Relaxed structures from a DFT study of interstitial H in amorphous In-Zn oxide (In:Zn = 1:3)

They can include metastable forms and reference structures, such as a clean host or a free molecule. Learned potentials proposed many of the starting structures, and made any amorphous part.

A periodic cell (HIn18O81Zn54, charge -1), relaxed in r2SCAN:
154
Lattice="12.3963 0 0 0 12.3963 0 0 0 12.3963" pbc="T T T"
Zn 5.459 2.132 0.085
O 2.578 4.495 0.148
In 10.109 6.827 0.205
O 1.79 7.238 0.216
O 10.437 2.101 0.257
O 11.145 8.738 0.267
Zn 5.149 11.351 0.344
O 1.573 1.466 0.356
Zn 7.303 4.461 0.468
O 9.177 5.002 0.657
Zn 3.358 8.184 0.95
Zn 0.636 5.697 1.006
O 1.232 10.252 1.116
Zn 12.264 2.028 1.209
Zn 8.723 2.237 1.173
O 4.666 0.718 1.286
O 4.674 6.661 1.276
Zn 6.953 8.884 1.263
O 5.688 3.739 1.361
Zn 12.237 11.562 1.38
O 8.738 8.09 1.542
O 6.554 10.756 1.552
In 8.521 11.26 1.707
Zn 2.791 0.949 1.829
O 12.065 3.861 1.811
In 3.801 4.706 1.766
O 11.41 6.573 2.064
Zn 10.513 8.994 2.098
O 8.008 0.742 2.193
O 10.476 10.961 2.288
In 10.237 4.648 2.448
O 1.917 5.466 2.639
Zn 6.005 0.469 2.701
O 12.17 0.65 2.696
O 8.61 3.373 2.84
O 3.361 8.47 2.865
Zn 2.036 9.957 2.92
O 6.874 5.984 3.135
O 2.298 2.397 3.198
Zn 0.956 3.876 3.278
In 5.184 7.27 3.312
O 2.356 11.898 3.281
In 6.443 3.976 3.485
O 6.678 8.717 3.458
In 8.367 7.378 3.592
O 4.398 4.459 3.764
Zn 8.4 1.715 3.883
O 10.1 8.602 3.949
Zn 10.837 12.123 3.862
O 6.47 1.97 4.002
O 0.855 8.594 4.005
In 2.237 6.949 4.063
O 9.838 5.754 4.184
In 11.584 7.092 4.189
In 1.121 1.02 4.33
O 5.595 11.772 4.284
Zn 3.542 3.016 4.657
Zn 6.681 10.261 4.679
Zn 3.716 11.653 4.689
O 12.354 2.947 4.774
O 8.516 10.972 4.827
O 9.885 1.078 4.872
O 4.054 6.925 5.063
O 0.682 5.942 5.191
O 11.859 11.033 5.345
O 3.93 1.209 5.38
Zn 8.429 5.158 5.526
Zn 5.844 0.937 5.571
O 2.958 10.138 5.61
O 6.585 4.385 5.712
In 10.095 9.88 5.669
Zn 10.705 2.595 5.787
O 8.161 7.073 5.766
In 0.958 9.521 5.952
Zn 8.638 0.061 6.116
Zn 0.786 4.117 6.09
O 11.507 8.067 6.231
Zn 5.026 5.453 6.278
O 1.282 0.721 6.37
O 2.637 3.588 6.361
O 9.274 3.755 6.496
O 5.928 9.829 6.557
In 3.967 8.652 6.656
O 7.254 1.132 6.824
Zn 9.835 7.242 6.846
Zn 7.418 3.057 6.975
Zn 0.378 6.675 7.165
O 5.275 7.185 7.237
O 1.981 7.934 7.162
In 7.101 8.193 7.207
Zn 12.285 12.036 7.153
In 3.096 1.491 7.264
O 9.045 9.033 7.308
O 10.001 11.709 7.349
O 11.085 2.323 7.743
O 0.061 4.791 7.82
H 4.885 2.217 7.878
O 0.987 10.443 7.93
Zn 10.473 4.253 8.088
Zn 2.615 4.332 8.222
O 4.486 4.878 8.199
Zn 5.564 10.82 8.27
O 4.157 12.248 8.3
O 9.819 6.147 8.37
Zn 10.284 0.801 8.601
Zn 9.12 10.495 8.594
Zn 0.284 2.291 8.776
O 7.126 3.697 8.846
Zn 2.674 11.046 8.822
O 2.193 2.396 8.926
O 4.056 9.546 8.895
Zn 1.501 8.569 8.969
Zn 5.182 3.3 9.101
Zn 5.137 6.486 9.064
O 0.014 7.311 9.095
O 7.04 7.262 9.105
O 12.12 0.208 9.158
O 7.306 10.344 9.341
Zn 10.617 7.8 9.491
O 10.551 9.788 9.727
Zn 12.274 10.715 9.66
In 8.277 5.674 9.782
Zn 0.182 5.553 9.902
O 8.958 0.719 10.011
O 2.01 4.957 9.95
O 9.691 3.986 10.055
Zn 4.22 0.611 10.166
In 8.142 2.607 10.241
Zn 7.615 8.615 10.425
O 2.433 12.142 10.537
O 1.202 9.568 10.607
O 0.145 2.645 10.742
O 4.254 7.061 10.669
Zn 4.574 9.019 10.709
Zn 7.492 11.761 10.723
O 4.376 2.5 10.809
O 9.202 7.436 10.799
Zn 0.684 0.649 11.035
In 2.253 3.033 11.11
O 5.736 12.28 11.132
O 6.804 5.331 11.231
Zn 2.727 6.098 11.324
Zn 10.133 0.499 11.627
Zn 11.014 3.722 11.551
Zn 10.413 10.15 11.617
O 11.756 5.561 11.702
O 6.332 8.565 11.845
Zn 2.256 10.784 11.885
O 11.726 11.793 11.867
Zn 5.72 6.675 12.001
O 8.9 11.293 12.034
O 7.411 2.461 12.132
Zn 0.623 8.692 12.295
O 3.899 9.849 12.351

A periodic cell (HIn18O81Zn54, charge -1), relaxed in HSE06:
154
Lattice="12.3963 0 0 0 12.3963 0 0 0 12.3963" pbc="T T T"
Zn 5.451 2.156 0.091
O 2.626 4.48 0.146
In 10.109 6.829 0.205
O 1.793 7.237 0.214
O 10.437 2.103 0.256
O 11.138 8.731 0.267
Zn 5.168 11.353 0.343
O 1.569 1.47 0.369
Zn 7.306 4.474 0.461
O 9.182 5.019 0.668
Zn 0.623 5.723 1.024
Zn 3.358 8.182 0.957
O 1.229 10.244 1.123
Zn 12.259 2.03 1.229
Zn 8.723 2.253 1.172
O 4.672 0.723 1.285
O 4.69 6.67 1.288
Zn 6.967 8.883 1.26
O 5.69 3.762 1.362
Zn 12.231 11.552 1.383
O 6.585 10.755 1.543
O 8.737 8.069 1.551
In 8.53 11.291 1.667
Zn 2.794 0.952 1.838
O 12.047 3.865 1.831
In 3.81 4.728 1.77
O 11.407 6.583 2.074
Zn 10.493 8.985 2.1
O 8.016 0.75 2.186
O 10.455 10.951 2.283
In 10.231 4.662 2.447
O 1.925 5.472 2.633
Zn 6.008 0.472 2.702
O 12.167 0.634 2.71
O 8.609 3.39 2.833
O 3.356 8.462 2.87
Zn 2.035 9.954 2.925
O 2.283 2.392 3.21
O 6.86 5.987 3.172
Zn 0.953 3.881 3.279
In 5.182 7.279 3.322
O 2.352 11.899 3.293
In 6.425 3.979 3.48
O 6.674 8.71 3.457
In 8.359 7.374 3.595
O 4.389 4.441 3.752
Zn 8.4 1.734 3.87
Zn 10.827 12.11 3.867
O 6.468 1.98 3.984
O 0.857 8.584 4.019
O 10.093 8.585 3.955
In 2.233 6.947 4.06
O 9.832 5.761 4.173
In 11.581 7.089 4.193
In 1.117 1.026 4.328
O 5.59 11.771 4.279
Zn 3.529 3.01 4.662
Zn 6.684 10.266 4.676
Zn 3.711 11.655 4.7
O 12.356 2.945 4.783
O 8.523 10.957 4.847
O 9.876 1.08 4.862
O 4.046 6.922 5.051
O 0.681 5.939 5.167
O 3.928 1.205 5.394
O 11.842 10.998 5.354
Zn 8.414 5.147 5.502
Zn 5.845 0.949 5.553
O 2.957 10.123 5.612
O 6.579 4.374 5.706
In 10.09 9.855 5.661
Zn 10.703 2.584 5.791
O 8.15 7.066 5.765
In 0.961 9.515 5.952
Zn 8.654 0.055 6.118
Zn 0.785 4.12 6.092
O 11.497 8.043 6.227
Zn 5.032 5.448 6.287
O 1.28 0.708 6.356
O 2.63 3.582 6.365
O 9.279 3.766 6.491
O 5.924 9.808 6.556
In 3.959 8.642 6.651
O 7.263 1.138 6.795
Zn 9.818 7.23 6.839
Zn 7.429 3.058 6.981
Zn 0.371 6.678 7.161
O 5.267 7.19 7.231
O 1.975 7.937 7.151
In 7.095 8.184 7.195
Zn 12.284 12.025 7.15
In 3.087 1.488 7.262
O 9.038 9.026 7.291
O 10.009 11.718 7.361
O 11.088 2.331 7.748
O 0.06 4.803 7.815
H 4.878 2.208 7.866
O 0.987 10.436 7.928
Zn 10.472 4.26 8.08
Zn 2.623 4.317 8.232
O 4.487 4.877 8.203
Zn 5.553 10.808 8.262
O 4.149 12.249 8.294
O 9.816 6.156 8.377
Zn 10.287 0.807 8.604
Zn 9.132 10.48 8.58
Zn 0.283 2.279 8.792
Zn 2.675 11.05 8.828
O 2.196 2.388 8.924
O 7.129 3.678 8.857
O 4.05 9.545 8.896
Zn 1.484 8.573 8.959
Zn 5.185 3.294 9.099
Zn 5.142 6.485 9.059
O 0.015 7.31 9.101
O 7.049 7.258 9.087
O 12.124 0.212 9.16
O 7.317 10.345 9.332
Zn 10.619 7.802 9.492
O 10.556 9.787 9.727
Zn 12.276 10.722 9.66
In 8.291 5.691 9.789
Zn 0.195 5.56 9.907
O 8.959 0.753 10.015
O 2.012 4.949 9.962
O 9.689 4.003 10.063
Zn 4.219 0.607 10.167
In 8.152 2.63 10.256
Zn 7.61 8.613 10.412
O 2.432 12.136 10.546
O 1.198 9.567 10.607
O 4.257 7.059 10.666
Zn 4.567 9.016 10.714
Zn 7.499 11.774 10.696
O 4.368 2.494 10.811
O 0.162 2.649 10.753
O 9.205 7.437 10.805
Zn 0.697 0.652 11.052
In 2.259 3.039 11.112
O 5.737 12.26 11.118
O 6.825 5.355 11.23
Zn 2.741 6.085 11.336
Zn 10.145 0.506 11.616
Zn 11.021 3.727 11.555
Zn 10.421 10.151 11.615
O 11.755 5.568 11.71
O 6.34 8.569 11.841
Zn 2.258 10.764 11.883
O 11.729 11.795 11.869
Zn 5.719 6.689 11.993
O 8.91 11.302 12.014
O 7.41 2.481 12.131
Zn 0.62 8.691 12.297
O 3.903 9.849 12.356

A periodic cell (HIn18O81Zn54, charge -1), relaxed in r2SCAN:
154
Lattice="12.3963 0 0 0 12.3963 0 0 0 12.3963" pbc="T T T"
Zn 5.469 2.164 0.173
O 2.493 4.543 0.2
In 10.124 6.829 0.18
O 1.764 7.244 0.215
O 11.146 8.742 0.24
O 10.448 2.105 0.281
Zn 5.145 11.315 0.339
O 1.561 1.472 0.38
Zn 7.282 4.443 0.364
O 9.108 5.049 0.626
Zn 0.64 5.669 0.996
Zn 3.337 8.167 0.957
Zn 8.703 2.222 1.146
O 1.237 10.263 1.117
Zn 12.247 2.039 1.222
Zn 6.953 8.864 1.235
O 4.687 0.694 1.279
O 4.663 6.656 1.264
O 5.675 3.788 1.355
Zn 12.227 11.558 1.373
O 8.742 8.109 1.534
O 6.552 10.732 1.547
In 8.525 11.227 1.695
Zn 2.81 0.951 1.824
O 12.061 3.87 1.842
In 3.773 4.724 1.788
O 11.404 6.578 2.041
Zn 10.533 8.971 2.085
O 8.027 0.715 2.19
O 10.478 10.937 2.287
In 10.209 4.659 2.4
Zn 6.032 0.437 2.694
O 12.147 0.642 2.689
O 1.91 5.487 2.678
O 8.603 3.372 2.811
O 3.364 8.469 2.872
Zn 2.039 9.955 2.918
O 6.869 6.005 3.127
O 2.319 2.401 3.201
Zn 0.962 3.893 3.303
In 5.19 7.292 3.303
O 2.374 11.905 3.278
In 6.451 3.987 3.452
O 6.687 8.731 3.482
In 8.367 7.387 3.584
O 4.401 4.449 3.772
Zn 8.41 1.721 3.867
O 10.11 8.587 3.94
Zn 10.819 12.098 3.861
O 6.47 1.969 3.966
O 0.862 8.588 4.013
O 9.837 5.76 4.148
In 2.252 6.957 4.104
In 11.595 7.074 4.189
In 1.101 1.021 4.282
O 5.604 11.774 4.295
Zn 3.56 3.008 4.672
Zn 6.688 10.261 4.711
Zn 3.728 11.656 4.686
O 0.014 2.953 4.798
O 9.897 1.084 4.859
O 8.516 10.982 4.864
O 4.085 6.933 5.069
O 0.694 5.935 5.224
O 11.84 10.996 5.327
O 3.968 1.221 5.446
Zn 8.461 5.164 5.497
Zn 5.888 0.943 5.553
O 2.968 10.145 5.606
O 6.614 4.386 5.659
In 10.089 9.847 5.657
Zn 10.746 2.592 5.769
O 8.162 7.072 5.776
In 0.966 9.529 5.956
Zn 8.675 0.087 6.136
Zn 0.819 4.121 6.142
O 11.511 8.049 6.234
O 1.208 0.654 6.308
Zn 5.108 5.455 6.275
O 2.667 3.537 6.407
O 9.343 3.774 6.448
O 5.922 9.828 6.589
In 3.978 8.666 6.671
O 7.287 1.196 6.805
Zn 9.835 7.23 6.861
Zn 7.478 3.116 6.961
Zn 12.211 12.004 7.145
In 2.941 1.403 7.222
Zn 0.379 6.674 7.188
O 1.993 7.943 7.16
In 7.099 8.192 7.223
O 5.254 7.156 7.261
O 9.051 9.029 7.307
O 10.043 11.728 7.364
O 11.12 2.31 7.729
O 0.059 4.775 7.852
O 1.022 10.466 7.93
Zn 10.46 4.22 8.103
Zn 2.746 4.244 8.287
O 4.615 4.726 8.282
Zn 5.584 10.867 8.321
O 4.188 12.381 8.293
O 9.882 6.144 8.389
Zn 10.317 0.825 8.64
Zn 9.158 10.492 8.593
O 7.303 3.999 8.691
Zn 0.309 2.31 8.788
O 2.245 2.345 8.932
O 4.071 9.613 8.895
Zn 2.706 11.105 8.866
Zn 1.515 8.59 8.966
Zn 5.151 6.46 9.068
O 0.058 7.305 9.123
O 7.039 7.265 9.111
O 12.156 0.212 9.165
O 7.345 10.329 9.326
Zn 10.641 7.768 9.505
H 6.256 1.918 9.571
Zn 5.481 3.651 9.651
In 8.279 5.637 9.728
O 10.581 9.76 9.722
Zn 12.29 10.716 9.65
Zn 0.195 5.509 9.878
O 8.989 0.681 10.017
O 2.037 4.915 9.958
In 7.983 2.518 10.093
O 9.636 3.874 10.054
Zn 4.275 0.711 10.188
Zn 7.622 8.614 10.418
O 4.21 7.073 10.627
O 1.23 9.595 10.605
O 2.475 12.177 10.565
O 0.154 2.637 10.738
Zn 4.58 9.029 10.707
Zn 7.492 11.77 10.704
O 9.181 7.389 10.786
Zn 0.693 0.636 11.037
O 4.315 2.56 10.968
O 5.663 12.044 11.03
O 6.58 5.166 11.068
In 2.222 3.037 11.188
Zn 2.687 6.116 11.315
Zn 10.965 3.688 11.501
Zn 10.123 0.519 11.635
Zn 10.417 10.17 11.603
O 11.738 5.522 11.676
O 6.331 8.479 11.835
Zn 2.284 10.797 11.892
O 11.718 11.803 11.868
Zn 5.662 6.617 11.96
O 8.892 11.286 12.029
O 7.411 2.469 12.115
Zn 0.627 8.715 12.28
O 3.892 9.81 12.364

A periodic cell (HIn18O81Zn54, charge -1), relaxed in HSE06:
154
Lattice="12.3963 0 0 0 12.3963 0 0 0 12.3963" pbc="T T T"
Zn 5.469 2.173 0.168
O 2.522 4.537 0.208
In 10.126 6.822 0.175
O 1.771 7.245 0.213
O 11.134 8.731 0.237
O 10.452 2.102 0.281
Zn 5.164 11.32 0.344
O 1.561 1.479 0.392
Zn 7.286 4.452 0.359
O 9.116 5.058 0.64
Zn 0.639 5.685 1.009
Zn 3.34 8.169 0.962
O 1.231 10.254 1.124
Zn 12.243 2.039 1.241
Zn 8.711 2.243 1.151
Zn 6.973 8.861 1.225
O 4.692 0.701 1.287
O 4.678 6.666 1.275
O 5.674 3.803 1.354
Zn 12.218 11.545 1.375
O 8.74 8.078 1.539
O 6.584 10.725 1.539
In 8.53 11.266 1.656
Zn 2.813 0.955 1.836
In 3.785 4.745 1.79
O 12.047 3.871 1.861
O 11.405 6.585 2.048
Zn 10.505 8.961 2.082
O 8.03 0.729 2.185
O 10.453 10.929 2.28
In 10.208 4.674 2.402
Zn 6.033 0.451 2.701
O 12.145 0.625 2.702
O 1.921 5.491 2.676
O 8.607 3.391 2.812
O 3.36 8.464 2.875
Zn 2.038 9.954 2.922
O 2.306 2.393 3.216
O 6.853 6.006 3.16
Zn 0.961 3.898 3.305
In 5.186 7.301 3.312
O 2.37 11.906 3.29
In 6.435 3.99 3.446
O 6.683 8.722 3.483
In 8.358 7.382 3.585
O 4.394 4.432 3.761
Zn 8.413 1.741 3.857
O 10.101 8.573 3.942
Zn 10.808 12.085 3.865
O 6.471 1.983 3.957
O 0.863 8.58 4.027
O 9.833 5.77 4.137
In 2.246 6.957 4.098
In 11.591 7.075 4.19
In 1.095 1.024 4.279
O 5.601 11.776 4.293
Zn 3.548 3.002 4.677
Zn 6.692 10.267 4.701
Zn 3.724 11.658 4.697
O 0.018 2.949 4.807
O 9.891 1.084 4.852
O 8.523 10.971 4.883
O 4.074 6.933 5.056
O 0.691 5.934 5.199
O 11.823 10.964 5.338
Zn 5.89 0.955 5.541
O 3.969 1.22 5.463
Zn 8.448 5.153 5.47
In 10.081 9.825 5.647
O 2.966 10.133 5.61
O 6.609 4.376 5.654
Zn 10.747 2.582 5.774
O 8.152 7.063 5.772
In 0.968 9.524 5.956
Zn 8.688 0.084 6.141
Zn 0.822 4.126 6.142
O 11.499 8.029 6.226
O 1.209 0.637 6.292
Zn 5.113 5.449 6.283
O 2.664 3.531 6.412
O 9.35 3.784 6.439
O 5.915 9.806 6.583
In 3.968 8.655 6.661
O 7.294 1.204 6.786
Zn 9.819 7.221 6.852
Zn 7.492 3.121 6.965
O 1.986 7.947 7.149
Zn 12.21 11.993 7.143
In 2.926 1.396 7.215
Zn 0.369 6.677 7.182
In 7.091 8.181 7.204
O 5.243 7.159 7.252
O 9.039 9.024 7.288
O 10.046 11.736 7.376
O 11.126 2.316 7.734
O 0.059 4.787 7.847
O 1.017 10.457 7.928
Zn 10.46 4.227 8.094
Zn 2.758 4.222 8.301
O 4.619 4.726 8.291
Zn 5.571 10.851 8.304
O 4.174 12.381 8.289
O 9.877 6.152 8.39
Zn 10.322 0.829 8.64
Zn 9.163 10.476 8.578
O 7.32 4.001 8.699
Zn 0.309 2.297 8.803
O 2.247 2.331 8.922
O 4.066 9.611 8.897
Zn 2.705 11.104 8.871
Zn 1.496 8.592 8.956
Zn 5.157 6.463 9.062
O 0.056 7.303 9.126
O 7.047 7.266 9.086
O 12.159 0.213 9.167
O 7.347 10.337 9.32
Zn 10.638 7.764 9.507
H 6.279 1.928 9.597
Zn 5.489 3.647 9.65
In 8.282 5.643 9.72
O 10.579 9.757 9.721
Zn 12.287 10.719 9.652
Zn 0.208 5.513 9.876
O 8.992 0.715 10.019
O 2.04 4.902 9.972
In 7.996 2.542 10.112
O 9.64 3.89 10.061
Zn 4.267 0.701 10.191
Zn 7.619 8.608 10.401
O 4.213 7.07 10.625
O 1.221 9.591 10.605
O 2.469 12.166 10.574
O 0.173 2.638 10.748
Zn 4.573 9.026 10.711
Zn 7.496 11.79 10.677
O 9.179 7.379 10.789
O 4.302 2.555 10.967
O 5.675 12.073 11.047
Zn 0.705 0.638 11.05
O 6.599 5.188 11.068
In 2.226 3.043 11.204
Zn 2.698 6.105 11.325
Zn 10.972 3.691 11.503
Zn 10.135 0.523 11.624
Zn 10.421 10.167 11.6
O 11.742 5.526 11.681
O 6.339 8.488 11.825
Zn 2.281 10.774 11.891
O 11.722 11.802 11.868
Zn 5.664 6.634 11.954
O 8.899 11.295 12.01
O 7.418 2.489 12.122
Zn 0.619 8.709 12.283
O 3.898 9.815 12.367
